Relaxed structures from a DFT study of HCO adsorbed on Al/Ir-terminated IrAl(110)

They can include metastable forms and reference structures, such as a clean host or a free molecule. Learned potentials proposed many of the starting structures, and made any amorphous part.

A slab (Al32CHIr32O), relaxed in rev-vdW-DF2 with the first 32 atoms held:
67
Lattice="10.4141 0 0 -3.4714 9.8185 0 0 0 22.5" pbc="T T F"
Ir 0.868 1.227 6
Al 3.471 1.227 6
Ir 6.075 1.227 6
Al 8.678 1.227 6
Al 0 3.682 6
Ir 2.603 3.682 6
Al 5.207 3.682 6
Ir 7.81 3.682 6
Ir -0.868 6.136 6
Al 1.736 6.136 6
Ir 4.339 6.136 6
Al 6.943 6.136 6
Al -1.736 8.591 6
Ir 0.868 8.591 6
Al 3.471 8.591 6
Ir 6.075 8.591 6
Al 0 0 8.126
Ir 2.603 0 8.126
Al 5.207 0 8.126
Ir 7.81 0 8.126
Ir -0.868 2.455 8.126
Al 1.736 2.455 8.126
Ir 4.339 2.455 8.126
Al 6.943 2.455 8.126
Al -1.736 4.909 8.126
Ir 0.868 4.909 8.126
Al 3.471 4.909 8.126
Ir 6.075 4.909 8.126
Ir -2.603 7.364 8.126
Al 0 7.364 8.126
Ir 2.603 7.364 8.126
Al 5.207 7.364 8.126
Ir 0.908 1.203 10.211
Ir 6.076 1.232 10.198
Ir 2.605 3.682 10.199
Ir 7.811 3.68 10.194
Ir -0.866 6.142 10.205
Ir 4.337 6.136 10.191
Ir 0.836 8.608 10.228
Ir 6.074 8.593 10.196
Al 3.479 1.241 10.282
Al 8.688 1.227 10.271
Al -0.001 3.672 10.259
Al 5.208 3.687 10.266
Al 1.726 6.139 10.278
Al 6.936 6.125 10.261
Al -1.733 8.583 10.306
Al 3.467 8.591 10.259
Ir -0.869 2.461 12.266
Ir 4.352 2.482 12.278
Ir 0.849 4.887 12.272
Ir 6.063 4.904 12.277
Ir 7.774 7.32 12.259
Ir 2.595 7.379 12.255
Ir 4.334 9.814 12.272
Ir 2.535 0.006 12.439
Al 5.219 0.017 12.435
Al 10.372 0.005 12.494
Al 1.729 2.456 12.513
Al 6.957 2.465 12.531
Al 3.459 4.929 12.513
Al 8.664 4.89 12.53
Al 5.184 7.353 12.528
Al 0.016 7.264 12.748
C -0.532 9.18 14.261
O -0.152 7.987 14.521
H 2.809 0.004 15.156

A slab (Al32CHIr32O), relaxed in rev-vdW-DF2 with the first 32 atoms held:
67
Lattice="10.4141 0 0 -3.4714 9.8185 0 0 0 22.5" pbc="T T F"
Ir 0.868 1.227 6
Al 3.471 1.227 6
Ir 6.075 1.227 6
Al 8.678 1.227 6
Al 0 3.682 6
Ir 2.603 3.682 6
Al 5.207 3.682 6
Ir 7.81 3.682 6
Ir -0.868 6.136 6
Al 1.736 6.136 6
Ir 4.339 6.136 6
Al 6.943 6.136 6
Al -1.736 8.591 6
Ir 0.868 8.591 6
Al 3.471 8.591 6
Ir 6.075 8.591 6
Al 0 0 8.126
Ir 2.603 0 8.126
Al 5.207 0 8.126
Ir 7.81 0 8.126
Ir -0.868 2.455 8.126
Al 1.736 2.455 8.126
Ir 4.339 2.455 8.126
Al 6.943 2.455 8.126
Al -1.736 4.909 8.126
Ir 0.868 4.909 8.126
Al 3.471 4.909 8.126
Ir 6.075 4.909 8.126
Ir -2.603 7.364 8.126
Al 0 7.364 8.126
Ir 2.603 7.364 8.126
Al 5.207 7.364 8.126
Ir 0.868 1.225 10.194
Ir 6.076 1.227 10.199
Ir 2.605 3.687 10.204
Ir 7.808 3.681 10.191
Ir -0.869 6.138 10.196
Ir 4.307 6.154 10.228
Ir 0.908 8.567 10.21
Ir 6.076 8.597 10.198
Al 3.471 1.218 10.259
Al 8.68 1.232 10.266
Al -0.007 3.67 10.261
Al 5.197 3.685 10.278
Al 1.739 6.129 10.307
Al 6.938 6.137 10.26
Al -1.726 8.591 10.271
Al 3.479 8.605 10.282
Ir 2.602 0.007 12.267
Ir 7.824 0.028 12.278
Ir 4.32 2.433 12.272
Ir 9.534 2.45 12.278
Ir 0.832 4.865 12.258
Ir 6.065 4.925 12.257
Ir 7.806 7.359 12.272
Ir 2.534 7.37 12.438
Al 5.219 7.382 12.434
Al 0.015 0.01 12.531
Al 5.201 0.002 12.512
Al 1.721 2.436 12.531
Al 6.93 2.475 12.514
Al 8.655 4.898 12.528
Al -0.042 7.369 12.494
Al 3.486 4.81 12.752
C 2.94 6.731 14.262
O 3.32 5.537 14.525
H 2.813 7.375 15.156

A slab (Al32CHIr32O), relaxed in rev-vdW-DF2 with the first 32 atoms held:
67
Lattice="10.4141 0 0 -3.4714 9.8185 0 0 0 22.5" pbc="T T F"
Ir 0.868 1.227 6
Al 3.471 1.227 6
Ir 6.075 1.227 6
Al 8.678 1.227 6
Al 0 3.682 6
Ir 2.603 3.682 6
Al 5.207 3.682 6
Ir 7.81 3.682 6
Ir -0.868 6.136 6
Al 1.736 6.136 6
Ir 4.339 6.136 6
Al 6.943 6.136 6
Al -1.736 8.591 6
Ir 0.868 8.591 6
Al 3.471 8.591 6
Ir 6.075 8.591 6
Al 0 0 8.126
Ir 2.603 0 8.126
Al 5.207 0 8.126
Ir 7.81 0 8.126
Ir -0.868 2.455 8.126
Al 1.736 2.455 8.126
Ir 4.339 2.455 8.126
Al 6.943 2.455 8.126
Al -1.736 4.909 8.126
Ir 0.868 4.909 8.126
Al 3.471 4.909 8.126
Ir 6.075 4.909 8.126
Ir -2.603 7.364 8.126
Al 0 7.364 8.126
Ir 2.603 7.364 8.126
Al 5.207 7.364 8.126
Ir 0.872 1.224 10.197
Ir 6.044 1.241 10.212
Ir 2.626 3.659 10.211
Ir 7.782 3.716 10.214
Ir -0.868 6.137 10.202
Ir 4.381 6.121 10.212
Ir 0.863 8.594 10.197
Ir 6.075 8.591 10.202
Al 3.459 1.21 10.31
Al 8.679 1.229 10.279
Al -0.002 3.68 10.255
Al 5.205 3.678 10.282
Al 1.736 6.138 10.279
Al 6.957 6.157 10.295
Al -1.739 8.585 10.263
Al 3.47 8.589 10.254
Ir -0.837 2.475 12.27
Ir 0.846 4.88 12.272
Ir -2.59 7.381 12.297
Ir 2.615 7.398 12.27
Ir -0.903 9.767 12.291
Ir 4.323 9.786 12.272
Al 7.035 2.4 12.415
Ir 4.373 2.486 12.364
Ir 6.01 4.814 12.445
Al 3.391 4.976 12.409
Al 10.383 0.01 12.538
Al 1.747 2.423 12.511
Al 8.662 4.922 12.523
Al 0.022 7.336 12.538
Al 5.226 7.351 12.519
Al 1.705 9.814 12.515
C 5.546 4.197 14.272
O 4.813 3.172 14.445
H 5.884 4.682 15.211
